Relaxed crystal structures

Sr2MnGaO5 (Ima2), relaxed in PBE:
{"group": "Ima2", "cell": {"a": 16.689, "b": 5.492, "c": 5.354}, "sites": [["Sr", "8c", 0.1125, 0.0136, 0], ["Mn", "4a", 0, 0, 0.5023], ["Ga", "4b", 0.25, 0.5695, 0.958], ["O", "4b", 0.25, 0.6138, 0.6033], ["O", "8c", 0.0041, 0.7487, 0.7515], ["O", "8c", 0.1463, 0.0407, 0.5203]]}
